Relaxed surfaces of LiRh3O6 (C2/m)

Miller indices refer to the conventional cell with roughly a = 5.3 Å, b = 9.0 Å, c = 5.1 Å, beta = 111.1°. A slab's termination, or an adsorbate's site, needn't be the most stable one. Unless it was free, the lattice is the bulk crystal's, which may come from another functional.

A (001) slab with O added as an adsorbate (4 Li, 25 O and 12 Rh atoms), relaxed in RPBE with the first 27 atoms held:
41
Lattice="5.41 0 0 0 9.1497 0 0 0 24.6815" pbc="T T F"
Li 0.874 0 6.467
O 4.544 0 7.522
O 1.759 1.489 7.461
O 4.49 3.045 7.547
O 4.49 6.105 7.547
O 1.759 7.661 7.461
O 1.814 4.575 7.573
Rh 2.708 0 8.51
Rh 5.409 1.559 8.538
Rh 2.705 3.028 8.485
Rh 0.003 4.575 8.475
Rh 2.705 6.122 8.485
Rh 5.409 7.59 8.538
O 0.886 0 9.427
O 3.591 4.575 9.427
O 3.643 1.489 9.528
O 0.938 3.086 9.528
O 0.938 6.064 9.528
O 3.643 7.661 9.528
Li 4.175 0 11.091
Li 1.47 4.575 11.091
O 4.708 1.489 12.653
O 2.003 3.086 12.653
O 2.003 6.064 12.653
O 4.708 7.661 12.653
O 2.055 0 12.754
O 4.76 4.575 12.754
Rh 0.224 0 13.706
Rh 2.939 1.548 13.703
Rh 0.229 3.018 13.657
Rh 2.959 4.575 13.673
Rh 0.229 6.132 13.656
Rh 2.939 7.602 13.703
O 3.827 0 14.613
O 1.144 1.527 14.612
O 1.144 7.623 14.612
O 3.88 3.084 14.72
O 1.117 4.575 14.715
O 3.88 6.066 14.719
O 0.96 4.575 16.116
Li 4.407 4.575 16.074

A (001) slab with O added as an adsorbate (4 Li, 25 O and 12 Rh atoms), relaxed in RPBE with the first 27 atoms held:
41
Lattice="5.41 0 0 0 9.1497 0 0 0 24.6815" pbc="T T F"
Li 0.874 0 6.467
O 4.544 0 7.522
O 1.759 1.489 7.461
O 4.49 3.045 7.547
O 4.49 6.105 7.547
O 1.759 7.661 7.461
O 1.814 4.575 7.573
Rh 2.708 0 8.51
Rh 5.409 1.559 8.538
Rh 2.705 3.028 8.485
Rh 0.003 4.575 8.475
Rh 2.705 6.122 8.485
Rh 5.409 7.59 8.538
O 0.886 0 9.427
O 3.591 4.575 9.427
O 3.643 1.489 9.528
O 0.938 3.086 9.528
O 0.938 6.064 9.528
O 3.643 7.661 9.528
Li 4.175 0 11.091
Li 1.47 4.575 11.091
O 4.708 1.489 12.653
O 2.003 3.086 12.653
O 2.003 6.064 12.653
O 4.708 7.661 12.653
O 2.055 0 12.754
O 4.76 4.575 12.754
Rh 0.23 6.144 13.628
Rh 2.977 1.509 13.691
Rh 0.261 2.979 13.674
Rh 2.912 4.632 13.745
Rh 2.938 7.61 13.671
Rh 0.258 9.14 13.702
O 1.214 1.493 14.648
O 3.847 9.112 14.596
O 1.066 4.612 14.679
O 3.885 6.157 14.706
O 1.169 7.622 14.655
O 4.162 2.554 15.012
O 3.528 3.731 15.472
Li 4.956 4.996 15.912

A (001) slab with O added as an adsorbate (4 Li, 25 O and 12 Rh atoms), relaxed in RPBE with the first 27 atoms held:
41
Lattice="5.41 0 0 0 9.1497 0 0 0 24.6815" pbc="T T F"
Li 0.874 0 6.467
O 4.544 0 7.522
O 1.759 1.489 7.461
O 4.49 3.045 7.547
O 4.49 6.105 7.547
O 1.759 7.661 7.461
O 1.814 4.575 7.573
Rh 2.708 0 8.51
Rh 5.409 1.559 8.538
Rh 2.705 3.028 8.485
Rh 0.003 4.575 8.475
Rh 2.705 6.122 8.485
Rh 5.409 7.59 8.538
O 0.886 0 9.427
O 3.591 4.575 9.427
O 3.643 1.489 9.528
O 0.938 3.086 9.528
O 0.938 6.064 9.528
O 3.643 7.661 9.528
Li 4.175 0 11.091
Li 1.47 4.575 11.091
O 4.708 1.489 12.653
O 2.003 3.086 12.653
O 2.003 6.064 12.653
O 4.708 7.661 12.653
O 2.055 0 12.754
O 4.76 4.575 12.754
Rh 2.948 1.54 13.694
Rh 0.275 2.982 13.667
Rh 2.967 4.526 13.664
Rh 0.188 6.182 13.721
Rh 2.912 7.607 13.687
Rh 0.227 9.148 13.69
O 1.149 1.474 14.638
O 3.829 9.149 14.598
O 3.942 3.047 14.728
O 3.804 6.094 14.704
O 1.135 7.683 14.656
O 1.439 4.067 14.954
O 0.738 5.212 15.414
Li 4.344 4.61 15.913

A (001) slab (4 Li, 24 O and 12 Rh atoms), relaxed in RPBE with the first 27 atoms held:
40
Lattice="5.41 0 0 0 9.1497 0 0 0 24.6815" pbc="T T F"
Li 0.874 0 6.467
O 4.544 0 7.522
O 1.759 1.489 7.461
O 4.49 3.045 7.547
O 4.49 6.105 7.547
O 1.759 7.661 7.461
O 1.814 4.575 7.573
Rh 2.708 0 8.51
Rh 5.409 1.559 8.538
Rh 2.705 3.028 8.485
Rh 0.003 4.575 8.475
Rh 2.705 6.122 8.485
Rh 5.409 7.59 8.538
O 0.886 0 9.427
O 3.591 4.575 9.427
O 3.643 1.489 9.528
O 0.938 3.086 9.528
O 0.938 6.064 9.528
O 3.643 7.661 9.528
Li 4.175 0 11.091
Li 1.47 4.575 11.091
O 4.708 1.489 12.653
O 2.003 3.086 12.653
O 2.003 6.064 12.653
O 4.708 7.661 12.653
O 2.055 0 12.754
O 4.76 4.575 12.754
Rh 0.238 3.016 13.644
Rh 0.238 6.134 13.643
Rh 0.234 0 13.706
Rh 2.941 1.547 13.696
Rh 2.938 4.575 13.672
Rh 2.941 7.603 13.696
O 3.833 0 14.609
O 1.156 1.53 14.635
O 1.156 7.62 14.634
O 3.888 3.086 14.721
O 1.102 4.575 14.66
O 3.888 6.064 14.721
Li 4.771 4.575 15.715

A (001) slab with Cl added as an adsorbate (1 Cl, 4 Li, 24 O and 12 Rh atoms), relaxed in RPBE with the first 27 atoms held:
41
Lattice="5.41 0 0 0 9.1497 0 0 0 24.6815" pbc="T T F"
Li 0.874 0 6.467
O 4.544 0 7.522
O 1.759 1.489 7.461
O 4.49 3.045 7.547
O 4.49 6.105 7.547
O 1.759 7.661 7.461
O 1.814 4.575 7.573
Rh 2.708 0 8.51
Rh 5.409 1.559 8.538
Rh 2.705 3.028 8.485
Rh 0.003 4.575 8.475
Rh 2.705 6.122 8.485
Rh 5.409 7.59 8.538
O 0.886 0 9.427
O 3.591 4.575 9.427
O 3.643 1.489 9.528
O 0.938 3.086 9.528
O 0.938 6.064 9.528
O 3.643 7.661 9.528
Li 4.175 0 11.091
Li 1.47 4.575 11.091
O 4.708 1.489 12.653
O 2.003 3.086 12.653
O 2.003 6.064 12.653
O 4.708 7.661 12.653
O 2.055 0 12.754
O 4.76 4.575 12.754
Rh 0.237 0.012 13.709
Rh 2.937 1.544 13.69
Rh 0.229 3.021 13.688
Rh 2.95 4.585 13.702
Rh 0.223 6.113 13.677
Rh 2.949 7.598 13.687
O 1.166 1.525 14.649
O 3.855 3.056 14.64
O 1.135 4.573 14.565
O 1.158 7.619 14.578
O 3.833 9.146 14.613
O 3.871 6.097 14.756
Li 4.143 6.14 16.758
Cl 0.91 6.193 17.447

A (001) slab with Cl added as an adsorbate (1 Cl, 4 Li, 24 O and 12 Rh atoms), relaxed in RPBE with the first 27 atoms held:
41
Lattice="5.41 0 0 0 9.1497 0 0 0 24.6815" pbc="T T F"
Li 0.874 0 6.467
O 4.544 0 7.522
O 1.759 1.489 7.461
O 4.49 3.045 7.547
O 4.49 6.105 7.547
O 1.759 7.661 7.461
O 1.814 4.575 7.573
Rh 2.708 0 8.51
Rh 5.409 1.559 8.538
Rh 2.705 3.028 8.485
Rh 0.003 4.575 8.475
Rh 2.705 6.122 8.485
Rh 5.409 7.59 8.538
O 0.886 0 9.427
O 3.591 4.575 9.427
O 3.643 1.489 9.528
O 0.938 3.086 9.528
O 0.938 6.064 9.528
O 3.643 7.661 9.528
Li 4.175 0 11.091
Li 1.47 4.575 11.091
O 4.708 1.489 12.653
O 2.003 3.086 12.653
O 2.003 6.064 12.653
O 4.708 7.661 12.653
O 2.055 0 12.754
O 4.76 4.575 12.754
Rh 0.234 0 13.709
Rh 2.949 1.553 13.701
Rh 0.221 3.028 13.684
Rh 2.948 4.575 13.683
Rh 0.221 6.121 13.684
Rh 2.949 7.597 13.701
O 1.133 4.575 14.547
O 3.834 0 14.614
O 1.16 1.528 14.609
O 1.16 7.621 14.609
O 3.869 3.093 14.737
O 3.869 6.057 14.737
Li 4.095 4.575 16.433
Cl 0.822 4.575 17.266

A (001) slab (4 Li, 24 O and 12 Rh atoms), relaxed in RPBE with the first 27 atoms held:
40
Lattice="5.41 0 0 0 9.1497 0 0 0 24.6815" pbc="T T F"
Li 0.874 0 6.467
O 4.544 0 7.522
O 1.759 1.489 7.461
O 4.49 3.045 7.547
O 4.49 6.105 7.547
O 1.759 7.661 7.461
O 1.814 4.575 7.573
Rh 2.708 0 8.51
Rh 5.409 1.559 8.538
Rh 2.705 3.028 8.485
Rh 0.003 4.575 8.475
Rh 2.705 6.122 8.485
Rh 5.409 7.59 8.538
O 0.886 0 9.427
O 3.591 4.575 9.427
O 3.643 1.489 9.528
O 0.938 3.086 9.528
O 0.938 6.064 9.528
O 3.643 7.661 9.528
Li 4.175 0 11.091
Li 1.47 4.575 11.091
O 4.708 1.489 12.653
O 2.003 3.086 12.653
O 2.003 6.064 12.653
O 4.708 7.661 12.653
O 2.055 0 12.754
O 4.76 4.575 12.754
Rh 0.239 6.111 13.649
Rh 0.249 0.014 13.667
Rh 2.941 1.544 13.687
Rh 0.225 3.023 13.687
Rh 2.947 4.586 13.706
Rh 2.93 7.597 13.655
O 1.162 1.525 14.641
O 3.847 3.051 14.634
O 1.13 4.578 14.585
O 3.895 6.135 14.73
O 1.124 7.629 14.711
O 3.862 9.111 14.669
Li 4.769 7.627 15.723
